Relaxed surfaces of Hg5Te4Se (R3m)

Miller indices refer to the conventional cell with roughly a = 4.7 Å, c = 56.9 Å. A slab's termination, or an adsorbate's site, needn't be the most stable one. Unless it was free, the lattice is the bulk crystal's, which may come from another functional.

A (11-20) slab with Hg2Se2Te2 beyond the crystal's formula (52 Hg, 12 Se and 42 Te atoms), relaxed in r2SCAN+rVV10:
106
Lattice="7.9046 0 0 -2.6349 37.2155 0 0 0 27.9511" pbc="T T F"
Te 5.527 23.44 7.327
Hg -0.508 21.601 7.679
Se 0.64 19.42 7.8
Te 6.523 4.359 9.128
Te 3.91 8.19 9.125
Te 1.294 11.961 9.13
Te 6.548 15.748 9.127
Te -1.471 26.698 9.14
Te 3.815 30.552 9.113
Hg 4.296 21.824 9.157
Te 1.206 34.43 9.178
Te 1.563 22.994 9.422
Se 1.35 0.752 9.52
Hg -1.17 18.571 9.474
Se 4.127 19.276 9.473
Hg 0.916 25.626 9.948
Hg -1.72 29.354 9.948
Hg 0.982 3.287 10.035
Hg 6.284 7.004 9.954
Hg 3.688 10.827 9.976
Hg 1.018 14.606 9.953
Hg 3.552 33.177 9.953
Hg 1.043 36.988 10.253
Hg 2.761 7.423 11.549
Hg 0.099 11.196 11.526
Hg 5.368 15.097 11.522
Hg 2.713 29.655 11.52
Hg 0.04 33.452 11.516
Hg 5.392 3.573 11.555
Hg 5.413 25.746 11.598
Hg 0.061 0.027 11.702
Te 2.74 4.556 11.726
Te 0.069 8.314 11.7
Te 5.348 12.161 11.708
Te 2.681 15.926 11.71
Hg 2.769 18.901 11.677
Hg 0.163 22.077 11.668
Te 5.372 22.962 11.665
Te 2.729 26.827 11.689
Te 0.025 30.611 11.697
Te 5.271 34.397 11.737
Se 0.149 19.416 11.797
Se 5.378 0.877 11.882
Se 1.348 0.832 13.976
Hg 1.398 3.519 13.976
Te 6.632 4.449 13.976
Hg 6.662 7.278 13.976
Te 4.001 8.267 13.976
Hg 4.056 11.106 13.976
Te 1.354 11.986 13.976
Hg 1.439 14.815 13.976
Te 6.638 15.761 13.976
Hg -1.144 18.585 13.976
Se 4.114 19.372 13.976
Hg 4.118 22.027 13.976
Te 1.457 23.057 13.976
Hg 1.368 25.884 13.976
Te -1.315 26.804 13.976
Hg -1.347 29.645 13.976
Te 3.887 30.556 13.976
Hg 3.888 33.377 13.976
Te 1.237 34.349 13.976
Hg 1.269 37.182 13.976
Se 5.378 0.877 16.069
Hg 0.061 0.027 16.249
Te 2.74 4.556 16.225
Te 5.348 12.161 16.243
Te 2.681 15.926 16.241
Se 0.149 19.416 16.154
Te 5.271 34.397 16.214
Te 0.069 8.314 16.251
Hg 2.769 18.901 16.274
Hg 0.163 22.077 16.283
Te 5.372 22.962 16.286
Te 2.729 26.827 16.262
Te 0.025 30.611 16.254
Hg 5.392 3.573 16.396
Hg 2.761 7.423 16.402
Hg 0.099 11.196 16.425
Hg 5.368 15.097 16.429
Hg 5.413 25.746 16.353
Hg 2.713 29.655 16.431
Hg 0.04 33.452 16.435
Hg 1.043 36.988 17.698
Hg 0.982 3.287 17.916
Hg 6.284 7.004 17.997
Hg 3.688 10.827 17.975
Hg 1.018 14.606 17.998
Hg 0.916 25.626 18.003
Hg -1.72 29.354 18.004
Hg 3.552 33.177 17.999
Se 1.35 0.752 18.431
Hg -1.17 18.571 18.477
Se 4.127 19.276 18.478
Te 1.563 22.994 18.53
Te 6.523 4.359 18.823
Te 3.91 8.19 18.826
Te 1.294 11.961 18.821
Te 6.548 15.748 18.824
Hg 4.296 21.824 18.794
Te -1.471 26.698 18.811
Te 3.815 30.552 18.838
Te 1.206 34.43 18.773
Se 0.64 19.42 20.151
Hg -0.508 21.601 20.272
Te 5.527 23.44 20.624

A (11-20) slab (20 Hg, 4 Se and 16 Te atoms), relaxed in RPBE with the first 20 atoms held:
40
Lattice="8.1846 0 0 2.7282 19.2593 0 0 0 21.3481" pbc="T T F"
Se 1.364 0.799 9.493
Hg 1.364 3.55 9.493
Te 6.82 4.553 9.493
Hg 6.82 7.462 9.493
Te 4.092 8.478 9.493
Hg 4.092 11.392 9.493
Te 9.549 12.405 9.493
Hg 9.549 15.321 9.493
Te 6.82 16.325 9.493
Hg 6.82 19.254 9.493
Se 5.456 0.799 11.855
Hg 5.456 3.55 11.855
Te 2.728 4.553 11.855
Hg 2.728 7.462 11.855
Te 8.185 8.478 11.855
Hg 8.185 11.392 11.855
Te 5.456 12.405 11.855
Hg 5.456 15.321 11.855
Te 2.728 16.325 11.855
Hg 2.728 19.254 11.855
Te 2.529 4.45 6.945
Te 8.011 8.365 6.969
Te 5.287 12.288 6.97
Te 2.562 16.22 6.978
Se 5.387 0.736 7.217
Hg 4.982 3.334 7.681
Hg 2.302 7.181 7.672
Hg 7.759 11.094 7.675
Hg 5.032 15.015 7.679
Hg 10.497 18.904 7.813
Hg 6.405 18.904 13.535
Hg 0.89 3.334 13.667
Hg 6.394 7.181 13.676
Hg 3.667 11.094 13.673
Hg 9.124 15.015 13.669
Se 1.295 0.736 14.131
Te 6.621 4.45 14.403
Te 3.918 8.365 14.379
Te 9.379 12.288 14.378
Te 6.654 16.22 14.37

A (11-20) slab with O added as an adsorbate (20 Hg, 1 O, 4 Se and 16 Te atoms), relaxed in RPBE with the first 20 atoms held:
41
Lattice="8.1846 0 0 2.7282 19.2593 0 0 0 21.3481" pbc="T T F"
Te 2.529 4.45 5.695
Te 8.011 8.365 5.719
Te 5.287 12.288 5.72
Te 2.562 16.22 5.728
Se 5.387 0.736 5.967
Hg 4.982 3.334 6.431
Hg 2.302 7.181 6.422
Hg 7.759 11.094 6.425
Hg 5.032 15.015 6.429
Hg 10.497 18.904 6.563
Se 1.364 0.799 8.243
Hg 1.364 3.55 8.243
Te 6.82 4.553 8.243
Hg 6.82 7.462 8.243
Te 4.092 8.478 8.243
Hg 4.092 11.392 8.243
Te 9.549 12.405 8.243
Hg 9.549 15.321 8.243
Te 6.82 16.325 8.243
Hg 6.82 19.254 8.243
Se 5.539 0.885 10.452
Te 2.752 4.624 10.563
Te 8.21 8.491 10.588
Te 5.515 12.442 10.581
Te 2.777 16.194 10.645
Hg 2.926 19.058 10.639
Hg 5.548 3.671 10.721
Hg 2.812 7.589 10.76
Hg 8.265 11.467 10.762
Hg 5.733 15.493 10.855
Hg 3.623 0.486 12.1
Hg 0.909 3.485 12.359
Hg 6.488 7.234 12.443
Hg 3.859 11.088 12.408
Hg 9.2 14.904 12.558
Se 1.237 0.851 12.934
Te 6.651 4.505 13.243
Te 4.02 8.38 13.239
Te 9.541 12.159 13.232
Te 6.792 16.122 13.455
O 7.182 17.976 13.485

A (11-20) slab with O added as an adsorbate (20 Hg, 1 O, 4 Se and 16 Te atoms), relaxed in RPBE with the first 20 atoms held:
41
Lattice="8.1846 0 0 2.7282 19.2593 0 0 0 21.3481" pbc="T T F"
Te 2.529 4.45 5.695
Te 8.011 8.365 5.719
Te 5.287 12.288 5.72
Te 2.562 16.22 5.728
Se 5.387 0.736 5.967
Hg 4.982 3.334 6.431
Hg 2.302 7.181 6.422
Hg 7.759 11.094 6.425
Hg 5.032 15.015 6.429
Hg 10.497 18.904 6.563
Se 1.364 0.799 8.243
Hg 1.364 3.55 8.243
Te 6.82 4.553 8.243
Hg 6.82 7.462 8.243
Te 4.092 8.478 8.243
Hg 4.092 11.392 8.243
Te 9.549 12.405 8.243
Hg 9.549 15.321 8.243
Te 6.82 16.325 8.243
Hg 6.82 19.254 8.243
Se 5.495 0.829 10.512
Te 2.794 4.596 10.539
Te 2.818 16.337 10.521
Te 8.236 8.531 10.586
Te 5.53 12.332 10.643
Hg 2.832 19.243 10.613
Hg 5.562 3.618 10.753
Hg 2.793 7.553 10.758
Hg 5.642 15.237 10.751
Hg 8.45 11.592 10.871
Hg 6.419 19.099 12.192
Hg 1.016 3.402 12.357
Hg 6.586 7.149 12.402
Hg 9.079 15.83 12.424
Hg 3.82 10.97 12.513
Se 1.298 0.788 12.897
Te 6.748 4.44 13.236
Te 4.087 8.233 13.224
Te 6.552 16.418 13.236
Te 9.587 12.155 13.457
O 10.042 14.003 13.534

A (11-20) slab with O added as an adsorbate (20 Hg, 1 O, 4 Se and 16 Te atoms), relaxed in RPBE with the first 20 atoms held:
41
Lattice="8.1846 0 0 2.7282 19.2593 0 0 0 21.3481" pbc="T T F"
Te 2.529 4.45 5.695
Te 8.011 8.365 5.719
Te 5.287 12.288 5.72
Te 2.562 16.22 5.728
Se 5.387 0.736 5.967
Hg 4.982 3.334 6.431
Hg 2.302 7.181 6.422
Hg 7.759 11.094 6.425
Hg 5.032 15.015 6.429
Hg 10.497 18.904 6.563
Se 1.364 0.799 8.243
Hg 1.364 3.55 8.243
Te 6.82 4.553 8.243
Hg 6.82 7.462 8.243
Te 4.092 8.478 8.243
Hg 4.092 11.392 8.243
Te 9.549 12.405 8.243
Hg 9.549 15.321 8.243
Te 6.82 16.325 8.243
Hg 6.82 19.254 8.243
Se 5.666 0.943 10.374
Te 2.606 4.603 10.644
Te 8.204 8.529 10.58
Te 5.483 12.419 10.597
Te 2.762 16.373 10.595
Hg 0.285 0.198 10.738
Hg 2.811 7.536 10.748
Hg 8.276 11.476 10.745
Hg 5.5 15.372 10.72
Hg 5.39 3.762 10.764
Hg 7.36 18.596 12.075
Hg 6.423 7.376 12.423
Hg 3.751 11.16 12.441
Hg 9.322 14.958 12.412
Hg 0.677 3.484 12.521
O 3.067 0.983 13.006
Se 1.348 0.943 13.136
Te 3.932 8.457 13.236
Te 9.452 12.286 13.249
Te 6.83 16.191 13.189
Te 6.458 4.668 13.276

A (11-20) slab with CO added as an adsorbate (1 C, 20 Hg, 1 O, 4 Se and 16 Te atoms), relaxed in RPBE with the first 20 atoms held:
42
Lattice="8.1846 0 0 2.7282 19.2593 0 0 0 21.3481" pbc="T T F"
Te 2.529 4.45 5.695
Te 8.011 8.365 5.719
Te 5.287 12.288 5.72
Te 2.562 16.22 5.728
Se 5.387 0.736 5.967
Hg 4.982 3.334 6.431
Hg 2.302 7.181 6.422
Hg 7.759 11.094 6.425
Hg 5.032 15.015 6.429
Hg 10.497 18.904 6.563
Se 1.364 0.799 8.243
Hg 1.364 3.55 8.243
Te 6.82 4.553 8.243
Hg 6.82 7.462 8.243
Te 4.092 8.478 8.243
Hg 4.092 11.392 8.243
Te 9.549 12.405 8.243
Hg 9.549 15.321 8.243
Te 6.82 16.325 8.243
Hg 6.82 19.254 8.243
Se 5.521 0.845 10.506
Te 2.776 4.622 10.561
Te 8.208 8.519 10.598
Te 5.482 12.424 10.603
Te 2.744 16.292 10.602
Hg 2.809 19.218 10.645
Hg 5.558 15.381 10.739
Hg 5.541 3.631 10.751
Hg 2.806 7.577 10.757
Hg 8.276 11.489 10.756
Hg 6.524 19.007 12.227
Hg 1.005 3.371 12.383
Hg 6.489 7.235 12.46
Hg 3.757 11.156 12.473
Hg 9.165 15.071 12.487
Se 1.374 0.765 12.882
Te 6.74 4.498 13.221
Te 4.012 8.423 13.23
Te 9.461 12.342 13.237
Te 6.72 16.33 13.19
C 5.1 1.129 15.856
O 5.278 1.5 16.918

A (11-20) slab (20 Hg, 4 Se and 16 Te atoms), relaxed in RPBE with the first 20 atoms held:
40
Lattice="8.1846 0 0 2.7282 19.2593 0 0 0 21.3481" pbc="T T F"
Te 2.529 4.45 5.695
Te 8.011 8.365 5.719
Te 5.287 12.288 5.72
Te 2.562 16.22 5.728
Se 5.387 0.736 5.967
Hg 4.982 3.334 6.431
Hg 2.302 7.181 6.422
Hg 7.759 11.094 6.425
Hg 5.032 15.015 6.429
Hg 10.497 18.904 6.563
Se 1.364 0.799 8.243
Hg 1.364 3.55 8.243
Te 6.82 4.553 8.243
Hg 6.82 7.462 8.243
Te 4.092 8.478 8.243
Hg 4.092 11.392 8.243
Te 9.549 12.405 8.243
Hg 9.549 15.321 8.243
Te 6.82 16.325 8.243
Hg 6.82 19.254 8.243
Se 5.521 0.845 10.506
Te 2.776 4.622 10.561
Te 8.208 8.519 10.598
Te 5.482 12.424 10.603
Te 2.744 16.292 10.602
Hg 2.809 19.218 10.645
Hg 5.558 15.381 10.739
Hg 5.541 3.631 10.751
Hg 2.806 7.577 10.757
Hg 8.276 11.489 10.756
Hg 6.524 19.007 12.227
Hg 1.005 3.371 12.383
Hg 6.489 7.235 12.46
Hg 3.757 11.156 12.473
Hg 9.165 15.071 12.487
Se 1.374 0.765 12.882
Te 6.74 4.498 13.221
Te 4.012 8.423 13.23
Te 9.461 12.342 13.237
Te 6.72 16.33 13.19
